Relaxed structures: Fm-3m LaSe(100) on P4132 Nb3Al2C(100)

5 cells of LaSe(100) on 2 of Nb3Al2C(100), with [031] along [011]; the film is strained by +4.1% and +4.1% in the plane and −1.4% along its normal. The learned potential PET-MAD placed the film on the substrate, for up to three pairs of terminations. DFT then relaxed up to 6 Å on each side of the interface, with the rest of the substrate held and the rest of the film rigid, and the same atoms of each slab alone.

The interface (28 Al, 14 C, 20 La, 42 Nb and 20 Se atoms), relaxed in r2SCAN+rVV10:
124
Lattice="7.0812 7.0812 0 -7.0812 7.0812 0 0 0 35.84" pbc="T T F"
Nb -3.674 9.784 6.564
Nb 3.408 9.784 6.564
Al -1.211 1.227 6.659
Al -1.211 8.309 6.659
C -2.685 4.335 7.059
C -2.685 11.416 7.059
Nb -5.634 7.479 7.242
Nb 1.447 7.479 7.242
Al 0.618 3.098 7.312
Al 0.618 10.18 7.312
Nb -1.05 5.552 7.561
Nb -1.05 12.633 7.561
Nb -4.407 5.018 8.201
Nb 2.674 5.018 8.201
Al -3.059 7.577 8.366
Al 4.022 7.577 8.366
C 0.828 6.151 8.698
C 0.828 13.232 8.698
Nb -2.078 3.198 8.85
Nb -2.078 10.279 8.85
Al 2.272 2.285 9.178
Al 2.272 9.366 9.178
Nb -0.31 0.871 9.369
Nb -0.31 7.952 9.369
Nb 0.309 4.458 9.954
Nb 0.309 11.539 9.954
Al -2.277 5.825 10.144
Al 4.804 5.825 10.144
Nb -5.009 6.78 10.528
Nb 2.072 6.78 10.528
C -0.851 2.649 10.556
C -0.85 9.731 10.556
Al -4.047 4.059 10.927
Al 3.035 4.059 10.927
Nb -2.651 8.54 11.142
Nb 4.43 8.54 11.142
Nb 0.885 2.087 11.744
Nb 0.885 9.168 11.744
Al -0.498 6.583 11.926
Al 6.583 6.583 11.926
Nb -1.454 3.857 12.313
C -4.426 7.966 12.313
C 2.655 7.966 12.313
Nb -1.454 10.938 12.313
Al 1.272 4.813 12.7
Al 1.272 11.894 12.7
Nb -3.227 6.198 12.856
Nb 3.868 6.218 12.868
Nb 3.246 9.744 13.52
Nb -3.869 9.761 13.509
Al -1.25 1.286 13.732
Al -1.271 8.353 13.696
C -2.649 4.434 14.1
C 4.428 4.477 14.082
Nb -5.624 7.426 14.125
Nb 1.456 7.407 14.081
Al 0.516 3.055 14.544
Al 0.511 10.117 14.467
Nb -0.863 5.606 14.66
Nb -0.852 12.719 14.685
Nb -4.459 5.008 15.23
Nb 2.639 5.027 15.237
Al -3.062 7.604 15.435
Al 4.076 7.596 15.503
Nb -2.117 10.297 15.781
Nb -2.113 3.246 15.903
C 0.864 6.199 15.882
C 0.847 13.28 15.934
Al 2.226 9.285 16.266
Al 2.259 2.265 16.351
Nb -0.336 7.957 16.405
Nb -0.26 0.946 16.534
Nb 0.245 11.374 16.988
Nb 0.243 4.434 17.112
Al -2.232 5.912 17.17
Al 4.972 5.949 17.337
Nb -4.883 6.735 17.507
Nb 2.109 6.656 17.535
C -0.979 9.732 17.584
Al 3.193 4.115 17.804
C -0.993 2.786 17.858
Al 2.872 11.131 17.857
Nb -2.691 8.593 18.126
Nb 4.417 8.651 18.175
La 1.252 2.299 19.552
La 0.15 8.562 19.618
La -2.022 4.37 19.932
Se 0.765 5.52 19.878
Se -3.968 7.032 20.132
La 0.54 12.372 20.095
Se -2.149 10.463 20.349
La 3.648 6.134 20.399
Se 5.995 7.863 20.424
Se 2.833 9.436 20.377
Se 2.02 2.497 23.097
Se -2.116 3.977 23.136
La -3.624 6.817 23.147
Se -0.664 8.086 23.094
La 0.68 5.312 23.151
La 2.191 9.558 23.212
La -2.098 10.866 23.234
Se 0.715 12.359 23.177
La -0.761 1.033 23.281
Se 3.505 6.649 23.317
Se -0.725 1.052 26.201
La 2.108 2.471 26.234
La -2.141 3.887 26.234
Se 0.691 5.301 26.201
Se -3.558 6.718 26.201
La 3.524 6.72 26.234
La -0.725 8.136 26.234
Se 2.107 9.55 26.201
Se -2.142 10.966 26.201
La 0.692 12.385 26.234
La -0.724 1.054 29.06
La 0.692 5.302 29.06
La -3.557 6.718 29.06
La 2.108 9.551 29.06
La -2.14 10.967 29.06
Se 2.111 2.468 29.328
Se -2.138 3.884 29.328
Se 3.527 6.716 29.328
Se -0.722 8.133 29.328
Se 0.695 12.381 29.328

The strained slab of Fm-3m LaSe(100) alone (20 La and 20 Se atoms), relaxed in r2SCAN+rVV10:
40
Lattice="7.0812 7.0812 0 -7.0812 7.0812 0 0 0 22.4" pbc="T T F"
Se -0.615 3.971 6.548
Se -4.864 5.387 6.548
Se 5.05 6.803 6.548
Se 0.801 8.22 6.548
Se -3.447 9.636 6.548
La 0.801 1.139 6.825
La 2.217 5.387 6.825
La -2.032 6.804 6.825
La 3.633 9.636 6.825
La -0.615 11.052 6.825
Se 0.799 1.139 9.714
La -0.617 3.971 9.665
La -4.866 5.387 9.665
Se 2.216 5.388 9.714
Se -2.033 6.804 9.714
La 5.048 6.804 9.665
La 0.799 8.22 9.665
La -3.45 9.636 9.665
Se 3.632 9.636 9.714
Se -0.617 11.052 9.714
La 0.8 1.139 12.708
Se -0.617 3.969 12.675
Se -4.866 5.386 12.675
La 2.216 5.388 12.708
La -2.033 6.804 12.708
Se 5.048 6.802 12.675
Se 0.799 8.218 12.675
Se -3.45 9.634 12.675
La 3.632 9.637 12.708
La -0.617 11.053 12.708
La -0.616 3.97 15.533
La -4.865 5.387 15.533
La 5.049 6.803 15.533
La 0.8 8.219 15.533
La -3.448 9.636 15.533
Se 0.803 1.136 15.801
Se 2.219 5.385 15.801
Se -2.03 6.801 15.801
Se 3.635 9.633 15.801
Se -0.614 11.05 15.801

The interface (28 Al, 14 C, 20 La, 42 Nb and 20 Se atoms), relaxed in r2SCAN+rVV10:
124
Lattice="7.0812 7.0812 0 -7.0812 7.0812 0 0 0 38.4" pbc="T T F"
Al -4.86 9.173 7.577
Al 2.221 9.173 7.577
Nb -0.238 0.921 7.801
Nb -0.238 8.002 7.801
Nb 0.284 4.331 8.329
Nb 0.283 11.413 8.329
Al -2.228 5.972 8.386
Al 4.853 5.972 8.386
C -0.903 2.674 8.769
C -0.903 9.755 8.769
Nb -5.025 6.737 9.015
Nb 2.056 6.737 9.015
Al -4.041 4.046 9.152
Al 3.04 4.046 9.152
Nb -2.639 8.597 9.414
Nb 4.442 8.597 9.414
Nb 0.87 2.095 10.107
Nb 0.87 9.177 10.107
Al -0.485 6.569 10.206
Al -0.485 13.65 10.206
Nb -1.438 3.858 10.6
C -4.421 7.979 10.627
C 2.661 7.979 10.627
Nb -1.438 10.939 10.6
Al 1.28 4.802 10.996
Al 1.28 11.883 10.996
Nb -3.22 6.193 11.18
Nb 3.861 6.193 11.18
Nb -3.845 9.734 11.821
Nb 3.236 9.734 11.821
Al -1.275 8.349 11.992
Al 5.806 8.349 11.992
C -2.651 4.428 12.377
Nb -5.623 7.383 12.394
Nb 1.458 7.383 12.394
C -2.651 11.509 12.377
Al 0.497 3.045 12.787
Al 0.497 10.127 12.787
Nb -0.885 5.627 12.953
Nb -0.885 12.709 12.953
Nb -4.426 4.994 13.586
Nb 2.655 4.994 13.586
Al -3.042 7.58 13.768
Al 4.039 7.58 13.768
Nb -2.074 3.233 14.155
C 0.892 6.191 14.166
Nb -2.107 10.307 14.171
C 0.885 13.261 14.164
Al 2.267 9.34 14.536
Al 2.261 2.263 14.574
Nb -0.299 0.882 14.732
Nb -0.324 7.948 14.714
Nb 0.339 4.428 15.378
Nb 0.294 11.491 15.35
Al -2.257 5.81 15.539
Al 4.792 5.8 15.561
C -0.912 9.7 15.923
C -0.844 2.637 15.952
Nb -5.013 6.734 15.965
Nb 2.096 6.739 15.964
Al -4.043 4.043 16.27
Al 3.005 4.02 16.365
Nb -2.705 8.511 16.497
Nb 4.451 8.535 16.472
Nb 0.873 9.159 17.108
Nb 0.908 2.083 17.245
Al -0.46 6.54 17.303
Al -0.495 13.63 17.291
Nb -1.419 3.829 17.628
Nb -1.582 10.934 17.603
C 2.704 8.004 17.675
C -4.418 7.926 17.773
Al 1.2 11.678 18.075
Al 1.346 4.756 18.263
Nb -3.184 6.101 18.304
Nb 3.924 6.279 18.422
Nb 3.369 9.795 18.744
Al -1.219 8.403 18.918
Al -1.173 1.326 19.041
Nb -3.71 9.501 19.098
Nb -5.575 6.941 19.268
Nb 1.448 7.451 19.253
C 4.202 4.416 19.359
C -2.775 4.463 19.467
La -0.739 11.026 20.921
La -2.143 6.507 21.345
La 2.529 5.169 21.369
La 3.76 9.524 21.591
La 0.776 1.336 21.743
Se -5.158 5.536 21.679
Se -0.518 3.998 21.842
Se 0.913 8.024 21.785
Se -3.399 9.43 21.822
Se 5.144 6.755 21.892
Se -2.047 6.741 24.628
Se -0.604 10.984 24.609
Se 2.259 5.334 24.659
La -4.915 5.368 24.677
La 0.811 8.15 24.707
Se 3.629 9.612 24.675
Se 0.824 1.107 24.758
La -0.575 3.95 24.766
La 5.073 6.742 24.775
La -3.419 9.586 24.75
Se -0.606 3.92 27.727
Se -4.855 5.336 27.727
Se 5.059 6.752 27.727
Se 0.81 8.169 27.727
Se -3.439 9.585 27.727
La 0.811 1.09 27.76
La 2.227 5.339 27.76
La -2.022 6.755 27.76
La 3.643 9.587 27.76
La -0.606 11.004 27.76
La -0.605 3.921 30.586
La -4.854 5.337 30.586
La 5.06 6.753 30.586
La 0.811 8.17 30.586
La -3.437 9.586 30.586
Se 0.814 1.086 30.854
Se 2.23 5.335 30.854
Se -2.019 6.751 30.854
Se 3.646 9.584 30.854
Se -0.602 11 30.854

The interface (28 Al, 14 C, 20 La, 42 Nb and 20 Se atoms), relaxed in r2SCAN+rVV10:
124
Lattice="7.0812 7.0812 0 -7.0812 7.0812 0 0 0 38.4" pbc="T T F"
C -2.552 4.5 7.691
Nb -5.492 7.45 7.715
Nb 1.589 7.45 7.715
C -2.552 11.582 7.691
Al 0.4 2.97 7.853
Al 0.4 10.052 7.853
Nb -0.827 5.526 7.965
Nb -0.827 12.607 7.965
Nb -4.379 4.99 8.498
Nb 2.702 4.99 8.498
Al -2.957 7.614 8.759
Al 4.124 7.614 8.759
C -6.181 6.184 9.16
C 0.901 6.184 9.16
Nb -2.094 3.253 9.327
Nb -2.094 10.335 9.327
Al 2.28 2.288 9.621
Al 2.28 9.369 9.621
Nb -0.319 0.88 9.758
Nb -0.319 7.962 9.758
Nb 0.309 4.469 10.371
Nb 0.309 11.55 10.371
Al -2.279 5.838 10.574
Al 4.802 5.838 10.574
C -0.85 2.65 10.998
Nb -4.982 6.764 10.965
Nb 2.099 6.764 10.965
C -0.85 9.731 10.998
Al -4.04 4.067 11.354
Al 3.041 4.067 11.354
Nb -2.655 8.532 11.564
Nb 4.426 8.532 11.564
Nb 0.891 2.083 12.181
Nb 0.891 9.165 12.181
Al -0.497 6.584 12.352
Al 6.585 6.584 12.352
Nb -1.454 3.857 12.739
C -4.426 7.966 12.739
C 2.655 7.966 12.739
Nb -1.454 10.938 12.739
Al 1.272 4.813 13.126
Al 1.272 11.894 13.126
Nb -3.224 6.196 13.307
Nb 3.857 6.196 13.307
Nb 3.215 9.751 13.941
Nb -3.86 9.742 13.958
Al -1.271 1.273 14.112
Al -1.284 8.349 14.116
C -2.672 4.424 14.532
Nb -5.613 7.402 14.519
Nb 1.464 7.393 14.504
C -2.639 11.496 14.539
Al 0.496 3.04 14.915
Al 0.485 10.13 14.904
Nb -0.903 5.62 15.07
Nb -0.879 12.694 15.09
Nb -4.469 5.004 15.717
Nb 2.639 4.957 15.724
Al -3.049 7.582 15.923
Al 4.041 7.573 15.866
Nb -2.123 3.23 16.327
C 0.841 6.173 16.265
Nb -2.101 10.275 16.34
C 0.838 13.31 16.345
Al 2.254 2.262 16.736
Al 2.257 9.362 16.666
Nb -0.35 0.957 16.813
Nb -0.334 7.975 16.765
Nb 0.249 4.371 17.476
Nb 0.226 11.448 17.511
Al -2.278 5.829 17.706
Al 4.713 5.752 17.674
Nb 2.13 6.81 17.829
Nb -4.984 6.799 17.962
C -1.009 2.737 18.229
C -0.873 9.7 18.168
Nb 4.363 8.559 18.502
Al 2.891 11.16 18.457
Al 2.831 3.966 18.581
Nb -2.499 8.511 18.675
Nb 1.019 9.061 19.114
Nb 0.736 1.897 19.155
Al -0.21 6.574 19.246
Al 6.548 6.569 19.202
La -1.692 4.052 20.613
La 3.927 6.74 21.241
La 1.218 12.476 21.36
Se -3.193 6.991 21.589
Se 2.336 9.527 21.578
Se -0.144 1.418 21.723
La 2.606 2.788 21.671
Se 1.065 5.452 21.798
Se -1.652 11.124 21.761
La -0.493 8.238 21.861
Se 3.927 6.918 24.54
La -0.321 1.255 24.63
Se -1.767 4.066 24.561
La 2.526 9.725 24.621
Se 1.107 12.567 24.562
Se 2.522 2.649 24.696
La 1.07 5.472 24.7
La -3.166 6.886 24.652
La -1.729 11.181 24.695
Se -0.309 8.33 24.776
Se -0.315 1.237 27.669
La 2.518 2.656 27.701
La -1.731 4.072 27.701
Se 1.101 5.486 27.669
Se -3.148 6.902 27.669
La 3.934 6.905 27.701
La -0.315 8.321 27.701
Se 2.517 9.735 27.669
Se -1.732 11.151 27.669
La 1.102 12.57 27.701
La -0.314 1.238 30.527
La 1.102 5.487 30.527
La -3.146 6.903 30.527
La 2.518 9.736 30.527
La -1.73 11.152 30.527
Se 2.521 2.652 30.795
Se -1.728 4.069 30.795
Se 3.937 6.901 30.795
Se -0.312 8.317 30.795
Se 1.105 12.566 30.795
